Relaxed crystal structures

Li2BaW2O8 (P21/c), relaxed in r2SCAN:
{"group": "P2_1/c", "cell": {"a": 9.158, "b": 10.118, "c": 9.3, "beta": 90.57}, "sites": [["Ba", "4e", 0.2624, 0.085, 0.1351], ["Li", "4e", 0.0745, 0.6963, 0.0401], ["Li", "4e", 0.4236, 0.0701, 0.7522], ["W", "4e", 0.0636, 0.0816, 0.7508], ["W", "4e", 0.4407, 0.6997, 0.043], ["O", "4e", 0.0016, 0.5727, 0.1841], ["O", "4e", 0.0704, 0.6268, 0.6213], ["O", "4e", 0.0744, 0.2008, 0.6111], ["O", "4e", 0.2365, 0.0729, 0.8424], ["O", "4e", 0.2677, 0.6491, -0.0211], ["O", "4e", 0.4263, 0.192, 0.5952], ["O", "4e", 0.4374, 0.6324, 0.6031], ["O", "4e", 0.5005, 0.5943, 0.1863]]}

Ra2BaNb2O8 (C2/c), relaxed in r2SCAN:
{"group": "C2/c", "cell": {"a": 14.962, "b": 6.133, "c": 10.666, "beta": 104.5}, "sites": [["Ra", "8f", 0.2, 0.2443, 0.1483], ["Ba", "4e", 0, 0.7936, 0.25], ["Nb", "8f", 0.1069, 0.2572, 0.4519], ["O", "8f", 0.0183, 0.2156, 0.0992], ["O", "8f", 0.1413, 0.4805, 0.8906], ["O", "8f", 0.1462, 0.2527, 0.6314], ["O", "8f", 0.1586, 0.0234, 0.3852]]}

Li2BaW2O8 (C2/c), relaxed in r2SCAN:
{"group": "I2/a", "cell": {"a": 11.589, "b": 6.508, "c": 11.422, "beta": 89.97}, "sites": [["Ba", "4e", 0.25, 0.5964, 0], ["W", "8f", 0.833, 0.9469, 0.1564], ["Li", "8f", 0.92, 0.8095, 0.9043], ["O", "8f", 0.6921, 0.0341, 0.1191], ["O", "8f", 0.8785, 0.7363, 0.0676], ["O", "8f", 0.9202, 0.1627, 0.1232], ["O", "8f", 0.8404, 0.8929, 0.3102]]}

Na2BaMo2O8 (C2/c), relaxed in r2SCAN:
{"group": "I2/a", "cell": {"a": 13.557, "b": 6.551, "c": 11.214, "beta": 89.58}, "sites": [["Ba", "4e", 0.25, 0.5929, 0], ["Mo", "8f", 0.8333, 0.9656, 0.162], ["Na", "8f", 0.9213, 0.8483, 0.9025], ["O", "8f", 0.712, 0.0585, 0.1437], ["O", "8f", 0.8502, 0.7317, 0.0861], ["O", "8f", 0.9111, 0.1469, 0.0916], ["O", "8f", 0.8604, 0.9379, 0.3155]]}

Na2BaMo2O8 (C2/c), relaxed in r2SCAN:
{"group": "C2/c", "cell": {"a": 13.835, "b": 5.959, "c": 10.464, "beta": 111.6}, "sites": [["Na", "8f", 0.2099, 0.1747, 0.1342], ["Ba", "4e", 0, 0.8566, 0.25], ["Mo", "8f", 0.1163, 0.309, 0.4787], ["O", "8f", 0.0178, 0.249, 0.0963], ["O", "8f", 0.1393, 0.413, 0.9345], ["O", "8f", 0.1539, 0.2472, 0.6572], ["O", "8f", 0.1717, 0.1037, 0.4046]]}

Li2BaMo2O8 (C2/c), relaxed in r2SCAN:
{"group": "I2/a", "cell": {"a": 11.625, "b": 6.524, "c": 11.315, "beta": 90.47}, "sites": [["Ba", "4e", 0.25, 0.5965, 0], ["Mo", "8f", 0.8351, 0.9508, 0.1568], ["Li", "8f", 0.9187, 0.8113, 0.9044], ["O", "8f", 0.6943, 0.0342, 0.1215], ["O", "8f", 0.877, 0.7385, 0.0695], ["O", "8f", 0.921, 0.1639, 0.1201], ["O", "8f", 0.8452, 0.8993, 0.3109]]}
